Relaxed point defects in SrGeCu2Se4 (P3121)

Each is one defect in a periodic cell, named by the atoms that it adds and removes. Nearby atoms may have rearranged, and its site needn't be the most stable one. Unless it was free, the lattice is the bulk crystal's, which may come from another functional.

One interstitial Ge atom (Cu18Ge10Se36Sr9, charge +1, atomic moments summing to 0.7 μB), loosely relaxed in r2SCAN:
73
Lattice="9.6759 5.5864 0 0 11.1728 0 0 0 16.0363" pbc="T T T"
Sr 4.989 8.526 0.084
Sr 8.372 14.274 0.108
Se 1.823 8.519 0.837
Se 8.184 8.53 0.855
Se 4.988 14.048 0.877
Cu 5.815 5.106 1.388
Cu 8.964 10.703 1.469
Cu 2.565 10.657 1.572
Se 1.411 4.973 2.634
Se 1.481 1.28 2.717
Se 7.87 4.982 2.671
Ge 2.34 7.154 2.727
Ge 8.789 7.178 2.71
Se 4.666 10.557 2.747
Se 4.694 6.781 2.763
Se 7.939 12.448 2.78
Ge 5.582 12.759 2.83
Cu 2.355 3.192 3.954
Cu 5.588 8.71 3.967
Cu 8.84 14.369 3.963
Se 7.883 8.371 4.549
Se 4.643 2.828 4.589
Se 1.441 8.37 4.562
Sr 6.222 5.61 5.389
Sr 2.935 11.162 5.392
Sr 9.399 11.164 5.367
Se 1.417 2.801 6.16
Se 4.642 8.389 6.191
Se 7.906 14.027 6.178
Cu 8.824 7.991 6.771
Cu 2.367 8.063 6.82
Cu 5.64 13.642 6.816
Se 4.642 4.388 7.95
Ge 2.287 4.018 8.009
Se 1.375 6.212 8.045
Ge 5.522 9.608 8.035
Se 7.883 9.876 7.994
Se 4.612 11.812 8.03
Se 7.849 6.218 8.107
Se 1.457 9.904 8.134
Ge 8.765 15.198 8.07
Cu 8.947 11.645 9.23
Cu 5.716 6.103 9.298
Cu 2.584 11.694 9.379
Se 8.074 13.763 9.849
Se 1.691 2.675 9.884
Se 4.904 8.262 9.909
Sr 4.917 13.871 10.546
Sr 1.725 8.028 10.713
Sr 8.135 8.159 10.711
Se 0.008 5.413 11.488
Se 6.488 5.397 11.513
Se 3.375 11.146 11.651
Cu 8.056 14.832 11.972
Cu 1.538 3.667 12.091
Cu 4.763 9.255 12.122
Se 0.261 1.941 13.274
Se 3.604 7.465 13.336
Se 0.28 9.117 13.347
Se 3.536 3.676 13.413
Ge 5.03 5.548 13.378
Ge 1.643 11.129 13.417
Ge 8.297 11.175 13.394
Se 6.781 13.105 13.414
Se 6.773 9.344 13.468
Cu 4.443 12.537 13.492
Cu 1.586 7.485 14.635
Cu 7.976 7.577 14.646
Se 6.536 5.749 15.216
Se 0.066 5.768 15.27
Se 3.334 11.309 15.282
Ge 5.82 11.976 15.622
Sr 1.684 3 16.004

Se in place of one Sr atom (Cu18Ge9Se37Sr8, charge -2), loosely relaxed in r2SCAN:
72
Lattice="9.6759 5.5864 0 0 11.1728 0 0 0 16.0363" pbc="T T T"
Sr 8.211 14.202 0.009
Se 5.054 2.928 0.795
Se 8.146 8.639 0.816
Se 1.789 8.573 0.902
Cu 5.73 5.145 1.296
Cu 9.008 10.778 1.564
Se 1.559 4.764 2.447
Cu 2.519 10.431 2.378
Se 1.497 1.407 2.533
Se 7.845 5.054 2.473
Ge 2.408 6.953 2.527
Se 4.884 10.59 2.478
Se 4.77 6.923 2.557
Ge 8.815 7.216 2.603
Ge 5.655 12.808 2.714
Se 8.054 12.59 2.816
Cu 2.394 3.055 4.043
Cu 5.582 8.87 3.963
Cu 8.786 14.863 4.147
Se 1.396 9.805 4.378
Se 4.712 2.842 4.514
Se 7.856 8.251 4.526
Se 1.794 7.38 4.785
Sr 6.124 5.595 5.287
Sr 9.235 10.981 5.392
Se 1.41 2.812 6.184
Se 4.736 8.46 6.168
Se 7.957 13.967 6.189
Cu 2.536 9.242 6.363
Cu 5.64 13.647 6.73
Cu 8.826 7.991 6.801
Ge 2.247 4.06 8.008
Se 4.633 4.322 7.977
Se 7.822 6.169 8.022
Ge 5.526 9.682 8.023
Se 7.901 9.889 8.049
Se 1.403 6.242 8.091
Se 4.672 11.871 8.093
Ge 8.8 15.16 8.086
Se 1.467 9.852 8.333
Cu 5.716 6.069 9.256
Cu 9.023 11.636 9.306
Cu 2.569 11.754 9.271
Se 1.684 2.683 9.883
Se 4.948 8.246 9.873
Se 8.094 13.763 9.898
Sr 8.18 8.12 10.639
Sr 4.976 13.736 10.655
Sr 1.76 8.011 10.757
Se 6.552 5.422 11.471
Se 3.35 11.04 11.511
Se 0.094 5.407 11.551
Cu 1.607 3.631 12.12
Cu 4.779 9.219 12.093
Cu 8.049 14.797 12.085
Se 0.329 1.868 13.229
Ge 5.091 5.615 13.331
Ge 1.853 11.2 13.327
Se 6.793 13.087 13.34
Se 3.654 3.707 13.381
Se 3.594 7.481 13.357
Se 0.409 9.292 13.389
Se 6.847 9.307 13.36
Ge 8.269 11.221 13.369
Cu 8.033 7.622 14.646
Cu 4.721 13.062 14.631
Cu 1.539 7.575 14.692
Se 6.578 5.794 15.156
Se 0.029 5.818 15.263
Se 3.156 11.392 15.265
Sr 1.703 3.036 15.877
Sr 4.96 8.724 15.986

Se in place of one Sr atom (Cu18Ge9Se37Sr8, charge -4), loosely relaxed in r2SCAN:
72
Lattice="9.6759 5.5864 0 0 11.1728 0 0 0 16.0363" pbc="T T T"
Sr 1.815 2.947 0.104
Se 1.68 8.504 0.81
Se 8.174 8.489 0.801
Se 4.931 13.997 0.913
Cu 2.517 10.668 1.433
Cu 8.954 10.64 1.458
Cu 5.641 4.988 1.562
Se 4.662 10.458 2.433
Se 8.005 12.597 2.416
Se 7.905 4.922 2.511
Se 1.421 4.914 2.557
Se 4.675 6.858 2.646
Se 1.486 1.215 2.732
Ge 2.326 7.121 2.665
Ge 8.816 7.114 2.661
Ge 5.675 12.545 3.092
Cu 2.34 3.126 3.937
Cu 8.789 14.322 3.95
Se 4.631 3.149 4.41
Se 7.776 8.291 4.446
Cu 5.478 9.367 4.41
Se 1.405 8.287 4.498
Sr 9.348 11.192 5.209
Se 6.337 11.428 5.215
Sr 6.272 5.601 5.288
Se 1.366 2.877 6.131
Se 7.865 14.112 6.176
Se 4.66 8.16 6.275
Cu 5.473 13.371 6.512
Cu 8.757 8.128 6.645
Cu 2.351 8.118 6.688
Ge 2.253 4.045 7.972
Se 4.638 4.208 7.996
Se 1.371 6.257 8.04
Ge 5.441 9.571 8.037
Se 1.476 9.913 8.047
Ge 8.808 15.27 8.007
Se 7.858 6.28 8.089
Se 7.835 9.824 8.116
Se 4.577 11.774 8.22
Cu 5.68 6.008 9.212
Cu 8.925 11.686 9.205
Cu 2.448 11.695 9.292
Se 1.607 2.661 9.847
Se 8.104 13.839 9.842
Se 4.862 8.163 9.912
Sr 1.676 8.145 10.633
Sr 4.916 13.711 10.65
Sr 8.131 8.108 10.695
Se 0.031 5.41 11.468
Se 6.492 5.398 11.495
Se 3.25 11.016 11.503
Cu 1.523 3.61 12.076
Cu 4.703 9.196 12.096
Cu 7.967 14.764 12.08
Se 0.312 1.892 13.345
Ge 4.988 5.582 13.33
Se 3.486 7.444 13.299
Ge 8.231 11.157 13.322
Se 6.716 13.009 13.257
Se 3.576 3.661 13.362
Se 0.331 9.272 13.365
Se 6.775 9.258 13.366
Ge 1.788 11.178 13.361
Cu 1.451 7.526 14.645
Cu 7.916 7.496 14.625
Cu 4.749 13.161 14.732
Se 6.381 5.771 15.234
Se 3.243 11.322 15.222
Se 9.656 11.323 15.199
Sr 8.014 14.233 15.928
Sr 4.904 8.574 16.029

Se in place of one Sr atom (Cu18Ge9Se37Sr8, charge -1, atomic moments summing to 0.8 μB), relaxed in r2SCAN:
72
Lattice="9.6759 5.5864 0 0 11.1728 0 0 0 16.0363" pbc="T T T"
Sr 8.174 14.176 0.007
Se 5.001 2.929 0.808
Se 8.195 8.617 0.816
Se 1.749 8.455 0.872
Cu 5.667 5.155 1.305
Cu 8.971 10.793 1.566
Cu 2.524 10.487 1.892
Se 1.515 4.761 2.504
Se 7.787 5.048 2.491
Se 4.865 10.575 2.477
Ge 2.406 6.949 2.604
Se 4.754 6.917 2.63
Ge 8.722 7.212 2.643
Ge 5.629 12.807 2.717
Se 1.438 1.363 2.781
Se 8.022 12.59 2.829
Cu 5.562 8.914 4.027
Cu 2.401 3.162 4.113
Se 1.442 10.173 4.143
Cu 8.918 14.824 4.076
Se 4.716 2.82 4.541
Se 7.826 8.269 4.57
Se 1.638 7.517 4.746
Sr 6.147 5.572 5.342
Sr 9.273 10.967 5.42
Cu 2.555 9.325 6.061
Se 7.992 14.021 6.147
Se 1.437 2.775 6.241
Se 4.722 8.447 6.203
Cu 5.681 13.635 6.74
Cu 8.845 8.005 6.83
Se 4.654 4.307 7.995
Ge 5.543 9.682 8.049
Ge 8.858 15.191 8.04
Ge 2.265 4.045 8.052
Se 1.425 6.226 8.087
Se 7.859 6.182 8.058
Se 1.545 9.873 8.126
Se 7.913 9.895 8.063
Se 4.718 11.876 8.137
Cu 2.565 11.71 9.244
Cu 5.734 6.061 9.26
Cu 9.047 11.643 9.302
Se 1.719 2.657 9.926
Se 4.965 8.238 9.878
Se 8.188 13.805 9.877
Sr 1.765 8.072 10.69
Sr 8.208 8.119 10.667
Sr 4.997 13.739 10.676
Se 6.539 5.411 11.49
Se 3.31 11.029 11.548
Se 0.108 5.414 11.551
Cu 4.769 9.219 12.092
Cu 8.023 14.783 12.089
Cu 1.589 3.623 12.157
Se 0.334 1.859 13.294
Ge 5.07 5.594 13.341
Se 3.579 7.462 13.326
Se 6.794 13.053 13.334
Se 3.646 3.68 13.405
Se 0.379 9.257 13.411
Se 6.84 9.292 13.363
Ge 1.815 11.16 13.386
Ge 8.278 11.191 13.366
Cu 1.542 7.509 14.641
Cu 7.997 7.59 14.642
Cu 4.733 13.046 14.653
Se 6.547 5.774 15.179
Se 0.024 5.783 15.271
Se 3.168 11.349 15.335
Sr 1.724 3.039 15.911
Sr 4.987 8.642 15.98

Se in place of one Sr atom (Cu18Ge9Se37Sr8, charge -3, atomic moments summing to 0.8 μB), loosely relaxed in r2SCAN:
72
Lattice="9.6759 5.5864 0 0 11.1728 0 0 0 16.0363" pbc="T T T"
Sr 1.788 2.978 0.088
Se 1.683 8.501 0.816
Se 8.166 8.509 0.805
Se 4.927 2.878 0.917
Cu 2.46 10.677 1.438
Cu 8.966 10.657 1.462
Cu 5.658 5.051 1.577
Se 4.684 10.515 2.3
Se 7.999 12.598 2.455
Se 1.427 4.938 2.584
Se 7.903 4.953 2.555
Ge 8.823 7.138 2.649
Se 1.487 1.244 2.733
Se 4.673 6.932 2.72
Ge 2.302 7.151 2.697
Ge 5.646 12.602 3.01
Cu 2.362 3.152 3.951
Cu 8.794 14.33 3.962
Cu 5.436 9.192 4.144
Se 4.655 3.164 4.415
Se 1.397 8.308 4.529
Se 7.81 8.285 4.465
Sr 9.251 11.195 5.248
Se 6.115 11.357 5.152
Sr 6.282 5.614 5.334
Se 1.371 2.863 6.127
Se 4.678 8.206 6.244
Se 7.84 14.079 6.182
Cu 5.434 13.316 6.504
Cu 2.379 8.084 6.711
Cu 8.775 8.087 6.682
Ge 2.258 4.022 7.965
Se 4.648 4.193 7.981
Se 1.394 6.236 8.044
Ge 5.467 9.569 8.033
Se 1.466 9.894 8.029
Ge 8.803 15.218 8.03
Se 7.876 6.238 8.089
Se 7.853 9.827 8.092
Se 4.619 11.768 8.274
Cu 5.705 6.002 9.213
Cu 8.948 11.67 9.211
Cu 2.444 11.676 9.277
Se 1.634 2.658 9.853
Se 4.877 8.162 9.896
Se 8.102 13.809 9.856
Sr 1.685 8.138 10.636
Sr 8.15 8.105 10.69
Sr 4.912 13.719 10.7
Se 0.037 5.406 11.474
Se 6.49 5.398 11.504
Se 3.255 10.998 11.505
Cu 1.523 3.607 12.082
Cu 4.728 9.187 12.093
Cu 7.971 14.768 12.083
Se 0.31 1.883 13.336
Ge 4.986 5.582 13.339
Se 3.487 7.443 13.288
Ge 8.24 11.161 13.332
Se 6.737 13.024 13.291
Se 3.566 3.67 13.387
Se 0.339 9.274 13.372
Se 6.794 9.256 13.365
Ge 1.787 11.179 13.352
Cu 1.459 7.525 14.641
Cu 7.926 7.492 14.628
Cu 4.747 13.165 14.736
Se 6.381 5.779 15.245
Se 3.229 11.34 15.217
Se 9.669 11.326 15.209
Sr 4.89 8.567 15.976
Sr 8.056 14.253 15.954

Se in place of one Cu atom (Cu17Ge9Se37Sr9, charge +1), relaxed in r2SCAN:
72
Lattice="9.6759 5.5864 0 0 11.1728 0 0 0 16.0363" pbc="T T T"
Sr 5.017 8.587 0.025
Sr 8.368 14.241 0.047
Se 1.807 8.424 0.84
Se 8.172 8.514 0.781
Se 4.846 2.881 0.911
Cu 5.791 5.112 1.29
Cu 8.963 10.676 1.387
Cu 2.419 10.556 1.681
Se 1.373 4.914 2.631
Se 7.827 4.958 2.628
Se 1.426 1.267 2.711
Se 4.686 6.734 2.737
Ge 2.329 7.076 2.716
Ge 8.743 7.164 2.659
Se 4.607 10.504 2.688
Se 7.903 12.419 2.677
Ge 5.55 12.679 2.791
Cu 2.363 3.144 3.944
Cu 5.58 8.684 3.926
Cu 8.811 14.324 3.901
Se 1.42 8.335 4.511
Se 7.87 8.364 4.504
Se 4.648 2.774 4.562
Sr 6.185 5.584 5.383
Sr 2.914 11.156 5.386
Sr 9.406 11.162 5.352
Se 1.416 2.808 6.149
Se 4.637 8.388 6.149
Se 7.88 14.001 6.126
Cu 2.368 8.016 6.744
Cu 8.819 8.005 6.737
Cu 5.628 13.601 6.817
Ge 2.295 4.012 8.009
Se 4.657 4.328 7.989
Se 1.395 6.215 8.034
Se 7.833 6.223 8.042
Ge 5.522 9.608 7.996
Se 1.449 9.892 8.012
Se 7.883 9.907 7.951
Ge 8.76 15.205 7.99
Se 4.601 11.803 8.055
Cu 8.949 11.685 9.205
Cu 5.729 6.083 9.288
Cu 2.508 11.672 9.299
Se 8.132 13.834 9.83
Se 1.684 2.661 9.867
Se 4.925 8.259 9.869
Sr 1.757 8.131 10.693
Sr 8.161 8.19 10.654
Sr 4.948 13.804 10.707
Se 0.081 5.465 11.441
Se 6.533 5.437 11.493
Se 3.357 11.063 11.527
Cu 8.189 14.914 11.963
Cu 1.599 3.735 12.061
Cu 4.836 9.269 12.076
Se 0.326 1.967 13.245
Ge 5.002 5.598 13.315
Se 3.639 7.551 13.314
Ge 1.792 11.279 13.276
Ge 8.353 11.251 13.33
Se 7.051 13.238 13.322
Se 3.581 3.743 13.354
Se 0.394 9.362 13.432
Se 6.843 9.404 13.399
Cu 1.595 7.545 14.552
Cu 7.97 7.579 14.554
Se 5.116 12.425 15.118
Se 6.532 5.749 15.151
Se 0.114 5.796 15.212
Se 2.997 11.155 15.369
Sr 1.639 3.07 15.952

Sr in place of one Se atom (Cu18Ge9Se35Sr10, charge +2), loosely relaxed in r2SCAN:
72
Lattice="9.6759 5.5864 0 0 11.1728 0 0 0 16.0363" pbc="T T T"
Sr 5.038 8.124 0.23
Sr 8.573 14.249 0.207
Se 4.674 2.705 0.793
Se 1.951 8.442 0.76
Se 8.084 8.521 0.837
Cu 5.721 4.872 1.292
Cu 8.904 10.682 1.447
Cu 2.377 10.463 1.884
Se 4.679 10.425 2.454
Se 1.406 1.265 2.597
Se 1.327 4.923 2.636
Se 7.761 4.917 2.667
Ge 2.323 7.074 2.714
Ge 8.706 7.114 2.672
Se 7.869 12.413 2.728
Ge 5.515 12.653 2.694
Se 4.648 6.569 2.83
Cu 2.284 3.122 3.949
Cu 5.524 8.634 3.856
Cu 8.799 14.315 3.936
Se 4.581 2.662 4.506
Se 7.827 8.32 4.505
Se 1.417 8.363 4.489
Sr 6.174 5.553 5.442
Sr 2.934 11.144 5.368
Sr 9.366 11.131 5.389
Se 4.623 8.4 6.132
Se 7.858 13.981 6.14
Se 1.383 2.774 6.162
Cu 2.347 8.024 6.745
Cu 8.778 7.981 6.738
Cu 5.584 13.565 6.74
Se 4.633 4.298 7.945
Ge 2.271 4.007 8.006
Ge 5.498 9.597 8.004
Se 1.441 9.898 8.028
Se 7.863 9.875 7.982
Se 4.565 11.782 8.047
Ge 8.759 15.177 7.998
Se 1.378 6.213 8.051
Se 7.833 6.196 8.074
Cu 5.679 6.081 9.212
Cu 8.961 11.63 9.26
Cu 2.511 11.644 9.377
Se 8.109 13.785 9.81
Se 1.686 2.654 9.882
Se 4.879 8.243 9.872
Sr 8.119 8.133 10.641
Sr 4.918 13.749 10.574
Sr 1.683 8.19 10.738
Se 6.487 5.397 11.434
Se 0.044 5.409 11.519
Se 3.204 11.073 11.714
Cu 8.135 14.878 11.908
Cu 1.501 3.602 12.11
Cu 4.736 9.266 12.062
Se 0.214 1.875 13.186
Se 6.917 13.21 13.234
Ge 5.054 5.575 13.3
Se 3.581 3.631 13.415
Se 3.632 7.496 13.385
Ge 8.296 11.235 13.386
Se 0.272 9.342 13.465
Se 6.676 9.445 13.557
Ge 1.709 11.233 13.778
Sr 4.665 11.749 14.418
Cu 1.517 7.521 14.454
Cu 8.031 7.671 14.611
Cu 5.749 3.495 14.83
Se 6.627 5.709 15.197
Se 0.035 5.823 15.273
Sr 1.482 3.111 15.937

Sr in place of one Se atom (Cu18Ge9Se35Sr10, charge -2), relaxed in r2SCAN:
72
Lattice="9.6759 5.5864 0 0 11.1728 0 0 0 16.0363" pbc="T T T"
Sr 1.993 3.043 0.043
Se 5.058 3.093 0.747
Se 1.701 8.597 0.787
Se 8.569 8.729 0.975
Cu 5.912 5.203 1.446
Cu 2.52 10.807 1.418
Cu 9.14 10.981 1.468
Se 4.766 7.002 2.605
Ge 2.383 7.272 2.644
Se 4.661 10.622 2.634
Ge 5.544 12.832 2.623
Se 1.556 5.041 2.678
Se 7.931 12.582 2.711
Se 1.538 1.361 2.834
Se 7.925 5.051 2.76
Ge 8.852 7.23 2.806
Cu 5.67 8.832 3.922
Cu 8.821 14.408 4.046
Cu 2.318 3.294 4.244
Se 4.662 2.803 4.529
Se 1.46 8.442 4.493
Se 7.948 8.524 4.562
Sr 6.057 5.582 5.298
Sr 2.916 11.237 5.355
Sr 9.597 11.246 5.386
Se 4.635 8.446 6.098
Se 7.869 13.962 6.196
Se 1.475 2.838 6.48
Cu 2.371 7.983 6.702
Cu 8.819 8.129 6.832
Cu 5.579 13.654 6.824
Se 7.771 10.185 7.737
Se 7.703 6.227 7.841
Se 1.446 9.882 7.883
Se 4.636 4.363 7.984
Ge 5.423 9.674 7.975
Se 4.451 11.862 8.009
Ge 8.763 15.254 7.991
Se 1.503 6.248 8.094
Ge 2.295 3.981 8.577
Cu 9.034 11.72 9.196
Cu 5.797 5.958 9.396
Cu 2.467 11.388 9.489
Se 4.938 8.172 9.819
Se 8.174 13.847 9.828
Sr 7.965 8.522 10.179
Se 0.549 1.198 10.526
Sr 5.05 13.647 10.631
Cu 1.661 3.3 10.813
Sr 1.739 8.242 10.778
Se 0.219 5.296 11.32
Se 3.654 10.899 11.544
Se 6.327 5.2 11.662
Cu 7.979 14.554 12.144
Cu 4.927 9.004 12.169
Se 3.025 3.125 12.94
Sr 8.761 6.226 13.03
Ge 2.09 11.903 13.124
Se 7.13 9.039 13.197
Ge 8.448 11.076 13.228
Se 3.649 7.332 13.316
Se 6.772 12.817 13.273
Se 0.358 9.235 13.375
Ge 4.869 5.162 13.718
Cu 1.604 7.547 14.547
Cu 4.777 13.185 14.541
Se 0.201 5.679 15.154
Cu 7.589 7.957 15.167
Se 6.846 5.8 15.335
Se 3.377 11.391 15.26
Sr 4.702 8.732 15.887
Sr 8.252 14.139 15.868

Sr in place of one Se atom (Cu18Ge9Se35Sr10, charge -4), loosely relaxed in r2SCAN:
72
Lattice="9.6759 5.5864 0 0 11.1728 0 0 0 16.0363" pbc="T T T"
Sr 1.842 3.114 0.12
Se 1.72 8.693 0.733
Se 4.916 3.227 0.863
Se 8.32 8.8 1.048
Cu 2.515 10.888 1.298
Cu 5.928 5.256 1.476
Cu 9.203 10.983 1.47
Se 4.766 7.089 2.568
Ge 2.377 7.338 2.584
Ge 5.517 12.904 2.645
Se 4.584 10.71 2.668
Se 7.91 12.571 2.703
Se 1.478 1.369 2.799
Se 1.557 5.088 2.77
Ge 8.79 7.292 2.832
Se 7.861 5.115 2.878
Cu 5.664 8.916 3.884
Cu 8.821 14.389 3.984
Cu 2.332 3.247 4.178
Se 1.465 8.512 4.446
Se 4.66 2.821 4.591
Se 7.924 8.597 4.596
Sr 5.984 5.642 5.339
Sr 2.892 11.275 5.396
Sr 9.593 11.274 5.388
Se 4.63 8.506 6.076
Se 7.899 13.957 6.182
Se 1.469 2.814 6.406
Cu 2.378 7.951 6.615
Cu 8.826 8.11 6.837
Cu 5.625 13.61 6.839
Se 7.769 10.172 7.716
Se 7.716 6.216 7.834
Se 1.458 9.796 7.898
Se 4.707 4.36 7.96
Se 1.567 6.2 7.993
Ge 5.428 9.675 7.999
Ge 8.76 15.222 8.026
Se 4.458 11.864 8.065
Ge 2.369 3.911 8.507
Cu 9.083 11.7 9.109
Cu 5.809 5.968 9.409
Cu 2.491 11.257 9.543
Se 8.138 13.76 9.818
Se 4.992 8.17 9.853
Sr 8.058 8.573 10.209
Se 0.543 1.106 10.458
Cu 1.671 3.206 10.656
Sr 1.774 8.069 10.775
Sr 4.927 13.548 10.833
Se 0.4 5.185 11.088
Se 3.64 10.766 11.625
Se 6.29 5.095 11.655
Cu 7.862 14.292 12.189
Cu 5.071 8.928 12.254
Se 2.659 3.085 12.921
Sr 8.775 6.071 12.94
Se 7.31 8.979 13.146
Ge 8.586 11.281 13.11
Ge 2.097 11.838 13.23
Se 0.3 9.013 13.302
Se 3.751 7.254 13.412
Se 6.412 12.875 13.465
Ge 5.031 5.106 13.816
Cu 4.594 2.8 14.458
Cu 1.699 7.502 14.574
Cu 7.689 7.895 15.126
Se 0.367 5.637 15.266
Se 3.507 11.643 15.288
Se 6.983 5.712 15.354
Sr 4.778 8.911 15.838
Sr 8.205 13.922 15.757

Sr in place of one Se atom (Cu18Ge9Se35Sr10, charge -1, atomic moments summing to 0.7 μB), relaxed in r2SCAN:
72
Lattice="9.6759 5.5864 0 0 11.1728 0 0 0 16.0363" pbc="T T T"
Sr 2.064 3.009 0.113
Se 5.104 3.01 0.776
Se 1.664 8.575 0.825
Se 8.658 8.591 0.881
Cu 2.519 10.78 1.449
Cu 9.114 10.878 1.418
Cu 5.818 5.179 1.473
Se 7.915 4.998 2.644
Se 1.517 5.005 2.688
Se 4.729 6.961 2.659
Ge 2.347 7.236 2.682
Se 4.657 10.573 2.658
Se 7.938 12.476 2.722
Ge 5.561 12.765 2.661
Ge 8.865 7.163 2.782
Se 1.544 1.316 2.867
Cu 5.681 8.806 3.938
Cu 8.798 14.38 3.973
Cu 2.318 3.273 4.245
Se 4.665 2.782 4.529
Se 1.433 8.431 4.508
Se 7.956 8.451 4.532
Sr 6.092 5.563 5.289
Sr 2.932 11.224 5.377
Sr 9.596 11.233 5.396
Se 4.64 8.44 6.109
Se 7.869 13.979 6.162
Se 1.496 2.852 6.503
Cu 2.375 8.004 6.716
Cu 8.848 8.144 6.821
Cu 5.584 13.655 6.819
Se 7.766 10.163 7.723
Se 7.742 6.242 7.834
Se 1.448 9.905 7.896
Se 4.647 4.365 7.981
Ge 5.419 9.679 7.975
Se 4.46 11.87 8.032
Ge 8.767 15.257 7.965
Se 1.508 6.264 8.099
Ge 2.311 4.007 8.597
Cu 9.017 11.717 9.138
Cu 5.804 6.008 9.301
Cu 2.476 11.418 9.5
Se 4.919 8.194 9.819
Se 8.176 13.851 9.806
Sr 7.962 8.496 10.177
Se 0.62 1.259 10.636
Sr 5.075 13.68 10.622
Sr 1.704 8.271 10.723
Cu 1.673 3.389 10.879
Se 0.191 5.339 11.309
Se 6.457 5.308 11.549
Se 3.672 10.932 11.563
Cu 8.061 14.639 12.095
Cu 4.944 9.042 12.163
Se 3.135 3.218 13.092
Sr 8.794 6.354 13.13
Se 7.107 9.078 13.214
Ge 8.443 11.103 13.228
Ge 2.147 11.845 13.21
Se 3.564 7.401 13.262
Se 6.836 12.904 13.265
Ge 4.833 5.298 13.406
Se 0.389 9.349 13.409
Cu 4.817 13.117 14.546
Cu 1.538 7.589 14.553
Se 0.195 5.692 15.142
Cu 7.42 7.926 15.185
Se 6.541 5.794 15.262
Se 3.434 11.322 15.294
Sr 8.234 14.133 15.936
Sr 4.627 8.637 15.963

Sr in place of one Se atom (Cu18Ge9Se35Sr10, charge -3, atomic moments summing to 0.7 μB), loosely relaxed in r2SCAN:
72
Lattice="9.6759 5.5864 0 0 11.1728 0 0 0 16.0363" pbc="T T T"
Sr 1.944 3.147 0.109
Se 1.708 8.68 0.751
Se 5.032 3.165 0.854
Se 8.519 8.741 1.001
Cu 2.566 10.884 1.295
Cu 5.9 5.257 1.493
Cu 9.182 10.986 1.473
Se 4.782 7.099 2.567
Ge 2.396 7.342 2.606
Se 1.582 5.093 2.719
Se 4.639 10.663 2.656
Se 7.945 12.561 2.749
Ge 5.557 12.855 2.672
Se 1.543 1.357 2.818
Se 7.929 5.06 2.773
Ge 8.856 7.237 2.812
Cu 5.68 8.89 3.943
Cu 8.817 14.416 4.054
Cu 2.348 3.275 4.173
Se 1.466 8.497 4.464
Se 4.673 2.808 4.582
Se 7.951 8.518 4.576
Sr 6.058 5.596 5.295
Sr 2.913 11.249 5.379
Sr 9.598 11.245 5.378
Se 4.641 8.448 6.099
Se 7.891 13.944 6.212
Se 1.477 2.824 6.408
Cu 2.373 7.965 6.637
Cu 8.834 8.101 6.841
Cu 5.606 13.613 6.846
Se 7.768 10.153 7.728
Se 7.704 6.208 7.84
Se 1.459 9.826 7.9
Se 4.672 4.344 7.982
Se 1.525 6.219 8.02
Ge 5.424 9.647 8.002
Se 4.459 11.842 8.049
Ge 8.769 15.231 8.026
Ge 2.318 3.94 8.499
Cu 9.058 11.692 9.159
Cu 5.799 5.956 9.405
Cu 2.474 11.356 9.518
Se 8.162 13.788 9.833
Se 4.943 8.154 9.852
Sr 7.988 8.527 10.208
Se 0.496 1.088 10.499
Cu 1.639 3.187 10.638
Sr 5.001 13.578 10.734
Sr 1.723 8.142 10.794
Se 0.315 5.185 11.175
Se 3.622 10.807 11.597
Se 6.321 5.144 11.671
Cu 4.951 8.931 12.244
Cu 7.907 14.415 12.174
Se 2.781 3.112 12.831
Sr 8.769 6.154 13.029
Ge 8.489 11.179 13.148
Se 7.182 9.015 13.179
Ge 2.102 11.89 13.197
Se 3.666 7.215 13.366
Se 0.309 9.122 13.362
Se 6.557 12.851 13.383
Ge 4.986 5.085 13.781
Cu 4.673 13.862 14.45
Cu 1.628 7.51 14.565
Se 0.249 5.656 15.21
Cu 7.595 7.954 15.16
Se 3.524 11.645 15.26
Se 6.858 5.787 15.358
Sr 4.697 8.861 15.796
Sr 8.202 14.019 15.834

Sr in place of one Cu atom (Cu17Ge9Se36Sr10, charge +1), loosely relaxed in r2SCAN:
72
Lattice="9.6759 5.5864 0 0 11.1728 0 0 0 16.0363" pbc="T T T"
Sr 8.359 14.276 0.058
Sr 4.997 8.269 0.212
Se 5.042 13.969 0.736
Se 8.179 8.53 0.825
Se 1.87 8.394 0.87
Cu 5.77 5.003 1.372
Cu 8.965 10.705 1.406
Cu 2.385 10.428 2.004
Se 7.858 4.979 2.636
Se 4.706 10.487 2.567
Se 1.353 4.907 2.705
Ge 8.782 7.17 2.697
Se 7.93 12.415 2.733
Ge 5.572 12.722 2.668
Se 1.461 1.267 2.788
Se 4.695 6.662 2.835
Ge 2.344 7.042 2.754
Cu 5.568 8.708 3.926
Cu 8.866 14.344 3.861
Cu 2.375 3.154 3.998
Se 4.669 2.734 4.509
Se 1.467 8.391 4.503
Se 7.864 8.362 4.528
Sr 6.237 5.581 5.38
Sr 3.014 11.187 5.38
Sr 9.377 11.171 5.363
Se 7.933 14.052 6.095
Se 1.436 2.794 6.183
Se 4.663 8.415 6.17
Cu 8.832 8.01 6.746
Cu 2.379 8.076 6.747
Cu 5.671 13.627 6.738
Se 4.678 4.356 7.929
Ge 2.318 4.033 7.998
Se 1.414 6.234 8.014
Ge 5.537 9.645 8.007
Se 1.487 9.935 8.048
Se 7.9 9.911 7.96
Ge 8.801 15.221 7.981
Se 7.856 6.231 8.062
Se 4.655 11.851 8.054
Cu 8.999 11.66 9.219
Cu 5.719 6.106 9.256
Cu 2.581 11.724 9.307
Se 8.129 13.802 9.754
Se 1.733 2.694 9.872
Se 4.935 8.293 9.885
Sr 8.156 8.192 10.615
Sr 4.991 13.89 10.587
Sr 1.758 8.09 10.655
Se 0.094 5.405 11.461
Se 6.53 5.475 11.474
Se 3.337 11.163 11.662
Cu 8.149 14.932 11.817
Cu 1.662 3.69 12.093
Cu 4.771 9.275 12.094
Se 0.193 2.014 13.153
Se 0.381 9.287 13.242
Se 7.104 13.285 13.229
Se 3.642 7.488 13.34
Ge 8.367 11.291 13.333
Se 3.647 3.661 13.4
Ge 5.078 5.569 13.358
Ge 1.583 11.284 13.358
Se 6.726 9.503 13.542
Sr 4.81 11.985 14.332
Cu 1.568 7.603 14.557
Cu 7.945 7.624 14.596
Se 6.571 5.741 15.208
Se 0.104 5.841 15.231
Se 2.31 11.393 15.579
Sr 1.678 3.17 16.028
